Relaxed surfaces of GeGa2Se2 (P3m1)

Miller indices refer to the conventional cell with roughly a = 3.8 Å, c = 19.1 Å. A slab's termination, or an adsorbate's site, needn't be the most stable one. Unless it was free, the lattice is the bulk crystal's, which may come from another functional.

A (0001) slab (4 Ga, 2 Ge and 4 Se atoms), relaxed in r2SCAN+rVV10 with the first 3 atoms held:
10
Lattice="3.8244 0 0 -1.9122 3.312 0 0 0 29.8398" pbc="T T F"
Se 0 0 11.655
Se 0 2.208 14.91
Ga 1.912 1.104 16.026
Se 0 0 6.969
Ga 0 2.208 8.095
Ga 0 2.208 10.53
Ge 1.912 1.104 18.444
Ge 0 0 19.332
Ga 0 0 21.75
Se 0 2.208 22.867

A (11-20) slab (24 Ga, 12 Ge and 24 Se atoms), relaxed in r2SCAN+rVV10:
60
Lattice="6.624 0 0 0 19.18 0 0 0 23.5009" pbc="T T F"
Ge 0.825 18.834 6.235
Se 5.606 3.744 6.844
Se 5.546 15.258 6.909
Se 3.276 7.201 6.984
Se 3.273 12.002 6.993
Ge 2.906 0.381 7.207
Ga 0.855 16.571 7.229
Ga 3.604 2.707 7.393
Ga 5.164 8.386 7.559
Ga 5.168 10.831 7.564
Ge 0.21 0.43 8.665
Ga 0.069 2.863 8.797
Ga 2.241 8.373 8.835
Ga 2.239 10.817 8.837
Se 2.231 15.257 8.815
Ga 4.497 16.22 8.804
Ge 4.526 18.667 8.817
Se 2.259 4.022 8.942
Se 0.08 7.149 8.931
Se 0.085 12.048 8.945
Ge 1.199 18.696 10.703
Ge 3.44 0.421 10.814
Ga 3.375 2.849 10.842
Se 5.593 3.93 10.758
Se 3.359 7.265 10.802
Ga 5.578 8.37 10.821
Ga 5.582 10.82 10.821
Se 3.359 11.921 10.798
Se 5.575 15.198 10.806
Ga 1.168 16.278 10.796
Ge 0.128 0.421 12.687
Ga 0.063 2.849 12.659
Se 2.281 3.93 12.743
Se 0.047 7.265 12.699
Ga 2.266 8.37 12.68
Ga 2.27 10.82 12.68
Se 0.047 11.921 12.702
Se 2.263 15.198 12.695
Ga 4.48 16.278 12.705
Ge 4.511 18.696 12.798
Se 5.571 4.022 14.559
Se 3.392 7.149 14.57
Se 3.397 12.048 14.556
Ga 3.381 2.863 14.704
Ga 5.553 8.373 14.666
Ga 5.551 10.817 14.664
Se 5.543 15.257 14.686
Ga 1.185 16.22 14.697
Ge 1.214 18.667 14.684
Ge 3.522 0.43 14.836
Ga 1.852 8.386 15.941
Ga 1.856 10.831 15.937
Ga 0.292 2.707 16.108
Ge 6.218 0.381 16.294
Ga 4.167 16.571 16.272
Se 6.588 7.201 16.517
Se 6.585 12.002 16.508
Se 2.234 15.258 16.591
Se 2.294 3.744 16.657
Ge 4.137 18.834 17.266

A (01-18) slab (24 Ga, 12 Ge and 24 Se atoms), relaxed in r2SCAN+rVV10 with the first 24 atoms held:
60
Lattice="3.8244 0 0 0 32.7095 0 0 0 28.1563" pbc="T T F"
Se 0 14.986 11.434
Se 0 23.099 11.523
Se 0 11.274 12.796
Ge 1.912 4.208 13.144
Ge 0 5.623 13.071
Ga 1.912 9.724 13.054
Ga 0 19.223 13.112
Ga 1.912 23.333 13.082
Ga 0 0.106 13.161
Se 1.912 17.669 13.376
Se 1.912 31.267 13.418
Se 1.912 25.782 13.465
Se 1.912 13.957 14.738
Ge 1.912 8.306 15.013
Ga 0 12.407 14.996
Ga 0 26.016 15.024
Ga 1.912 2.789 15.103
Ge 0 6.89 15.086
Ga 1.912 21.906 15.054
Se 0 20.351 15.318
Se 0 1.24 15.36
Se 0 28.464 15.407
Se 0 16.639 16.68
Ga 0 5.472 17.045
Se 1.912 2.862 7.235
Ga 0 1.464 7.95
Se 0 17.375 7.968
Se 0 5.869 8.908
Ge 1.912 30.793 8.911
Ga 1.912 17.966 9.202
Ga 1.912 4.349 9.273
Ge 0 32.26 9.408
Se 1.912 20.387 9.658
Se 1.912 8.581 10.84
Ge 0 1.383 11.094
Ga 0 7.049 11.106
Ge 1.912 2.845 11.153
Ga 0 20.657 11.172
Ga 1.912 16.35 11.314
Ga 1.912 29.884 11.31
Se 0 28.481 11.431
Ga 1.912 15.255 16.851
Ge 1.912 9.66 17.013
Ga 0 24.552 16.966
Ga 1.912 28.647 16.971
Ge 0 11.123 17.065
Se 1.912 3.928 17.314
Se 1.912 23.018 17.258
Se 1.912 31.171 17.379
Ga 0 30.317 18.654
Ge 0 12.93 18.772
Ga 1.912 8.149 18.888
Ga 1.912 27.215 18.986
Se 0 25.644 19.177
Se 0 6.625 19.252
Ge 1.912 14.407 19.269
Ga 0 11.015 20.227
Se 1.912 9.613 20.94
Ga 0 29.578 20.959
Se 1.912 28.058 21.32

A (10-14) slab (16 Ga, 8 Ge and 16 Se atoms), relaxed in r2SCAN+rVV10 with the first 16 atoms held:
40
Lattice="3.8244 0 0 0 23.3106 0 0 0 23.9471" pbc="T T F"
Se 1.912 11.875 9.728
Se 0 2.205 9.758
Ge 1.912 16.039 9.92
Ga 0 6.389 9.964
Ga 1.912 20.015 9.984
Ga 1.912 2.504 11.305
Ga 0 12.166 11.271
Ge 0 16.143 11.334
Se 0 20.307 11.527
Se 0 6.06 12.42
Se 1.912 0.323 12.483
Se 0 9.993 12.453
Ge 0 14.156 12.645
Ga 1.912 4.507 12.689
Ga 0 18.133 12.709
Ge 1.912 14.261 14.059
Se 0 7.778 5.954
Ge 0 18.17 6.816
Ga 1.912 6.974 7.05
Se 1.912 4.434 7.092
Se 0 14.228 7.088
Ga 0 20.557 7.483
Se 1.912 21.93 8.408
Ga 1.912 14.011 8.466
Ge 1.912 18.034 8.543
Ga 0 4.411 8.61
Se 1.912 7.815 9.456
Ga 0 0.515 13.974
Ga 1.912 10.403 13.952
Se 1.912 18.393 14.206
Ga 0 2.723 15.046
Se 1.912 4.267 15.212
Se 1.912 8.435 15.532
Ge 1.912 12.305 15.473
Ga 1.912 16.252 15.523
Se 0 22.054 15.563
Ga 1.912 0.282 16.498
Ga 0 9.779 16.46
Se 0 16.184 16.92
Ge 0 12.139 17.195

A (10-14) slab (16 Ga, 8 Ge and 16 Se atoms), relaxed in r2SCAN+rVV10 with the first 16 atoms held:
40
Lattice="3.8244 0 0 0 23.3106 0 0 0 23.9471" pbc="T T F"
Se 1.912 11.875 9.728
Se 0 2.205 9.758
Ge 1.912 16.039 9.92
Ga 0 6.389 9.964
Ga 1.912 20.015 9.984
Ga 1.912 2.504 11.305
Ga 0 12.166 11.271
Ge 0 16.143 11.334
Se 0 20.307 11.527
Se 0 6.06 12.42
Se 1.912 0.323 12.483
Se 0 9.993 12.453
Ge 0 14.156 12.645
Ga 1.912 4.507 12.689
Ga 0 18.133 12.709
Ge 1.912 14.261 14.059
Se 0 7.779 5.957
Ge 0 18.173 6.905
Se 1.912 4.435 7.093
Ga 1.912 6.975 7.055
Se 0 14.201 7.082
Ga 0 20.57 7.505
Se 1.912 21.945 8.419
Ga 1.912 14.016 8.467
Ge 1.912 18.03 8.545
Ga 0 4.41 8.611
Se 1.912 7.817 9.459
Ga 0 0.512 13.975
Ga 1.912 10.4 13.95
Se 1.912 18.412 14.21
Ga 0 2.722 15.048
Se 1.912 4.266 15.213
Se 1.912 8.421 15.521
Ge 1.912 12.308 15.475
Ga 1.912 16.271 15.509
Se 0 22.049 15.56
Ga 0 9.767 16.437
Ga 1.912 0.273 16.503
Se 0 16.201 16.906
Ge 0 12.134 17.116
